Relaxed surfaces of NiSi2GeP4 (I-4)

Miller indices refer to the conventional cell with roughly a = 5.2 Å, c = 10.4 Å. A slab's termination, or an adsorbate's site, needn't be the most stable one. Unless it was free, the lattice is the bulk crystal's, which may come from another functional.

A (100) slab with H added as an adsorbate (Ge3HNi3P12Si6), relaxed in r2SCAN with the first 14 atoms held:
25
Lattice="5.2179 0 0 0 10.4576 0 0 0 21.8321" pbc="T T F"
P 3.477 7.247 5.938
P 1.968 8.971 5.958
Ge 4.926 2.029 6.79
Si 0.088 7.936 7.127
Si 3.024 0.122 7.307
Ni 3.119 5.632 7.32
P 3.921 3.816 8.247
P 1.308 6.277 8.198
P 1.395 1.242 8.417
P 4.116 9.126 8.647
Ni 0 0.145 9.666
Si 2.609 2.678 9.666
Si 0 5.035 9.666
Ge 2.609 7.623 9.666
P 1.199 9.23 10.762
P 3.922 1.351 10.998
P 4.059 6.339 11.04
P 1.277 3.887 11.111
Ni 2.752 5.139 12.133
Si 0.141 7.83 12.206
Si 2.609 10.335 12.158
Ge 4.354 3.371 12.337
H 1.709 0.6 13.103
P 1.971 6.902 13.268
P 3.529 8.64 13.409
